Bi3O4At (P4/mmm)

This crystal was built from La3O4At (P4/mmm; itself a constructed crystal) by replacing La by Bi.

We optimised the atoms and lattice with plane-wave HSE06 in VASP, keeping the symmetry. For comparison we relaxed it with r2SCAN (VASP) and the machine-learned potential PET-MAD-S 1.6.

Computing times, on virtual CPUs of a shared Intel Xeon server
Method | k-points | One run
HSE06 (VASP) | 3×3×2 | 3.4 min on 6 CPUs
r2SCAN (VASP) | 6×6×3 | 3 min on 1 CPU
r2SCAN+rVV10 (VASP) | 6×6×3 | 5.3 min on 1 CPU
MGGAC (VASP) | 6×6×3 | 3 min on 1 CPU
LC-ωPBE (VASP) | 3×3×2 | 1.9 min on 6 CPUs
HSE06+BSE (VASP) | 7×7×3 | 13 min on 16 CPUs
PET-MAD-S 1.6 | n/a | under 1 s on 1 CPU
One run is the wall time to compute the 8-atom cell from scratch, at fixed geometry with those k-points, plus any analysis of its bands, orbitals and charges, which differs between methods. Semilocal runs correct the energies, forces and stresses of HSE06 (VASP) for a coarse k-mesh, and a single run's time leaves them out. The time of a method with +BSE in its name includes its semilocal bands and screening, but not the run whose gap it borrows.

Spin-orbit coupling is left out of the properties listed below, though the crystal holds Bi. Spin-orbit coupling splits the 6p bands of At by 2 eV or more, so the gaps, masses and densities of states of a method without it are rough. Optical values are for the mean permittivity over polarisations, from direct transitions, broadened by 0.1 eV or more, and lack excitons, local fields and phonons. They have a k-mesh of their own (12×12×6), which can leave them a few per cent off. For HSE06 they come from its own bands, often on a coarser mesh. The onset of absorption is not the band gap. In tests on known crystals, it was typically 23% too low in PBEsol and 8% too low in r2SCAN, but 9% too high with the hybrid HSE06. In tests on transparent crystals, the index at 589 nm was typically 11% too high in PBEsol and 6% too high in r2SCAN, and 3 or 4% off with the hybrid HSE06. The HSE06 k-mesh is coarse, which can put its gap about 0.1 eV off.

Property | HSE06 | r2SCAN | PET-MAD-S 1.6
Band gap (eV) | 1.25 | 0.93 | n/a
Formation energy (eV/atom) | −1.135 | −1.252 | n/a
Volume per atom (Å³) | 19.57 | 19.78 | 19.81
Onset of strong absorption (10 per μm), in eV | 3.33 | 2.87 | n/a
Reflectance at 589 nm (%) | 22.2 | 23.7 | n/a
Refractive index at 589 nm | 2.78 | 2.88 | n/a

In HSE06 the gap is indirect; the conduction edge is mainly Bi p. LC-ωPBE typically makes a semiconductor's gap 4.5 eV too wide. The hybrid LC-ωPBE in the program VASP disagrees on the band gap, giving 6.07 eV. All-electron PBEsol in the program Elk disagrees on the band gap, giving 0.48 eV.

At 0 K, PET-MAD-S 1.6 finds a vibration that is very soft or unstable.

The crystal is tetragonal (P4/mmm). Its primitive cell in extended XYZ format, in Å:
8
Lattice="3.9773 0 0 0 3.9773 0 0 0 9.896" pbc="T T T"
O 0 1.989 1.471
O 0 1.989 8.425
O 1.989 0 1.471
O 1.989 0 8.425
Bi 0 0 0
Bi 1.989 1.989 2.522
Bi 1.989 1.989 7.374
At 0 0 4.948